Relaxed structures: VSe2

In a sheet of VSe2, one Se atom in 24 was replaced by Cl, As or I. All runs used one cell of 36 atoms, in which the atoms and the in-plane lattice relaxed.

Cl substituting for Se in a sheet of VSe2, 1 in 24, spin-polarized, relaxed in PBEsol:
36
Lattice="0 11.3062 0 -9.7914 -5.6531 0 0 0 16.2074" pbc="T T F"
Se -6.527 -3.758 6.515
Se -8.15 -0.947 6.515
Se -4.888 -0.938 6.515
Se -6.528 1.884 6.516
Se -3.264 1.896 6.515
Se 0 1.884 6.509
Se -8.169 4.705 6.515
Se -4.904 4.715 6.515
Se -1.642 4.706 6.515
Se -3.264 7.537 6.516
Se 0 7.528 6.515
Se -1.623 10.358 6.515
V -8.155 -2.824 8.101
V -4.89 -2.823 8.114
V -6.521 0.003 8.114
V -3.253 0.006 8.103
V -8.16 2.82 8.114
V -4.902 2.83 8.114
V -1.636 2.829 8.101
V 0 5.641 8.103
V -6.538 5.659 8.103
V -3.27 5.656 8.114
V -1.632 8.473 8.114
V 0 11.301 8.101
Cl 0 1.884 9.579
Se -6.531 -3.762 9.698
Se -8.156 -0.948 9.698
Se -4.883 -0.935 9.704
Se -6.528 1.884 9.711
Se -3.26 1.891 9.698
Se -8.167 4.711 9.698
Se -4.908 4.718 9.704
Se -1.636 4.705 9.698
Se -3.264 7.537 9.711
Se 0 7.523 9.704
Se -1.625 10.364 9.698

Cl substituting for Se in a sheet of VSe2, 1 in 24, spin-polarized, relaxed in r2SCAN:
36
Lattice="0 11.6364 0 -10.0774 -5.8182 0 0 0 16.2074" pbc="T T F"
Se -6.71 -3.87 6.527
Se -8.386 -0.967 6.527
Se -5.032 -0.966 6.532
Se -6.718 1.939 6.535
Se -3.367 1.948 6.527
Se 0 1.939 6.538
Se -8.401 4.837 6.527
Se -5.045 4.852 6.532
Se -1.691 4.851 6.527
Se 0 7.75 6.532
Se -3.359 7.758 6.535
Se -1.676 10.655 6.527
V -8.379 -2.898 8.095
V -5.031 -2.903 8.114
V -6.71 0.004 8.114
V -3.351 0.005 8.102
V -8.399 2.9 8.114
V -5.046 2.915 8.114
V -1.698 2.92 8.095
V -6.726 5.823 8.102
V -3.368 5.822 8.114
V 0 5.809 8.102
V -1.678 8.718 8.114
V 0 11.615 8.095
Cl 0 1.939 9.608
Se -6.718 -3.877 9.681
Se -8.396 -0.97 9.681
Se -5.028 -0.964 9.686
Se -6.718 1.939 9.691
Se -3.36 1.941 9.681
Se -8.399 4.847 9.681
Se -1.681 4.848 9.681
Se -5.049 4.854 9.686
Se 0 7.746 9.686
Se -3.359 7.758 9.691
Se -1.678 10.666 9.681

As substituting for Se in a sheet of VSe2, 1 in 24, spin-polarized, relaxed in PBEsol:
36
Lattice="0 11.3118 0 -9.7963 -5.6559 0 0 0 16.2074" pbc="T T F"
Se -8.167 -0.938 6.503
Se -4.904 -0.946 6.526
Se -1.639 -0.942 6.503
Se -6.531 1.885 6.522
Se -3.268 1.88 6.503
Se 0 1.885 6.461
Se -8.158 4.714 6.503
Se -4.892 4.71 6.526
Se -1.629 4.718 6.503
Se -6.528 7.536 6.503
Se -3.265 7.541 6.522
Se 0 7.548 6.526
V -8.187 -2.841 8.077
V -6.54 -0.002 8.113
V -3.256 0.005 8.11
V 0 0.027 8.077
V -8.161 2.837 8.113
V -4.892 2.821 8.113
V -1.609 2.815 8.077
V 0 5.645 8.11
V -6.54 5.661 8.11
V -3.256 5.654 8.113
V -4.905 8.477 8.113
V -1.635 8.493 8.113
Se -6.556 -3.771 9.697
Se -8.177 -0.964 9.697
Se -4.895 -0.941 9.701
Se -1.621 -0.921 9.697
Se -6.531 1.885 9.707
Se -3.24 1.885 9.697
As 0 1.885 9.74
Se -8.176 4.735 9.697
Se -4.901 4.715 9.701
Se -1.62 4.692 9.697
Se -3.265 7.541 9.707
Se 0 7.538 9.701

As substituting for Se in a sheet of VSe2, 1 in 24, spin-polarized, relaxed in r2SCAN:
36
Lattice="0 11.6543 0 -10.0929 -5.8272 0 0 0 16.2074" pbc="T T F"
Se -5.032 -0.963 6.542
Se -8.389 -0.936 6.506
Se -6.729 1.942 6.52
Se -3.405 1.944 6.506
Se -8.392 4.82 6.506
Se -5.061 4.864 6.542
Se -1.704 4.891 6.506
Se -6.688 7.771 6.506
Se -3.364 7.77 6.52
Se 0 7.753 6.542
Se -1.701 10.647 6.506
Se 0 1.942 6.761
V -8.269 -2.832 8.087
V -6.718 0.023 8.109
V -3.344 0.012 8.11
V -8.396 2.893 8.109
V -5.072 2.912 8.109
V -1.824 2.995 8.087
V -6.749 5.839 8.11
V 0 5.804 8.11
V -3.375 5.85 8.109
V -5.021 8.739 8.109
V -1.697 8.72 8.109
V 0 11.49 8.087
As 0 1.942 9.434
Se -6.709 -3.873 9.701
Se -8.391 -0.96 9.701
Se -5.028 -0.961 9.679
Se -6.729 1.942 9.7
Se -3.384 1.954 9.701
Se -8.412 4.833 9.701
Se -5.065 4.866 9.679
Se -1.702 4.867 9.701
Se 0 7.749 9.679
Se -3.364 7.77 9.7
Se -1.681 10.66 9.701

I substituting for Se in a sheet of VSe2, 1 in 24, spin-polarized, relaxed in PBEsol:
36
Lattice="0 11.3655 0 -9.8428 -5.6828 0 0 0 16.2074" pbc="T T F"
Se -6.57 -3.773 6.512
Se -8.193 -0.962 6.512
Se -4.901 -0.935 6.489
Se -6.562 1.894 6.477
Se -3.273 1.91 6.512
Se -8.22 4.735 6.512
Se -4.942 4.747 6.489
Se -1.65 4.72 6.512
Se -3.281 7.577 6.477
Se 0 7.553 6.489
Se -1.622 10.418 6.512
Se 0 1.894 6.657
V -8.145 -2.808 8.14
V -6.546 0.011 8.074
V -3.274 0.004 8.09
V -8.2 2.822 8.074
V -4.939 2.849 8.074
V -1.698 2.874 8.14
V -6.569 5.687 8.09
V -3.297 5.694 8.074
V 0 5.675 8.09
V -4.904 8.532 8.074
V -1.642 8.505 8.074
V 0 11.3 8.14
Se -8.172 -0.893 9.689
Se -4.916 -0.944 9.67
Se -6.562 1.894 9.669
Se -3.343 1.893 9.689
Se -8.17 4.683 9.689
Se -4.927 4.739 9.67
Se -1.67 4.79 9.689
Se -6.5 7.576 9.689
Se -3.281 7.577 9.669
Se 0 7.571 9.67
Se -1.672 10.365 9.689
I 0 1.894 10.009

I substituting for Se in a sheet of VSe2, 1 in 24, spin-polarized, relaxed in r2SCAN:
36
Lattice="0 11.6963 0 -10.1293 -5.8481 0 0 0 16.2074" pbc="T T F"
Se -6.755 -3.883 6.524
Se -8.428 -0.985 6.524
Se -5.047 -0.965 6.499
Se -6.753 1.949 6.49
Se -3.374 1.965 6.524
Se -8.456 4.868 6.524
Se -5.082 4.883 6.499
Se -1.701 4.863 6.524
Se -3.376 7.798 6.49
Se 0 7.777 6.499
Se -1.673 10.716 6.524
Se 0 1.949 6.705
V -8.37 -2.883 8.146
V -6.735 0.014 8.072
V -3.376 0 8.083
V -8.438 2.902 8.072
V -5.086 2.932 8.072
V -1.759 2.965 8.146
V -6.753 5.848 8.083
V 0 5.848 8.083
V -3.394 5.862 8.072
V -1.692 8.75 8.072
V -5.044 8.781 8.072
V 0 11.614 8.146
Se -5.063 -0.974 9.648
Se -6.753 1.949 9.648
Se -5.066 4.874 9.648
Se -3.376 7.798 9.648
Se 0 7.796 9.648
Se -8.414 -0.912 9.671
Se -3.444 1.942 9.671
Se -8.4 4.819 9.671
Se -1.715 4.936 9.671
Se -6.685 7.79 9.671
Se -1.729 10.667 9.671
I 0 1.949 10.071
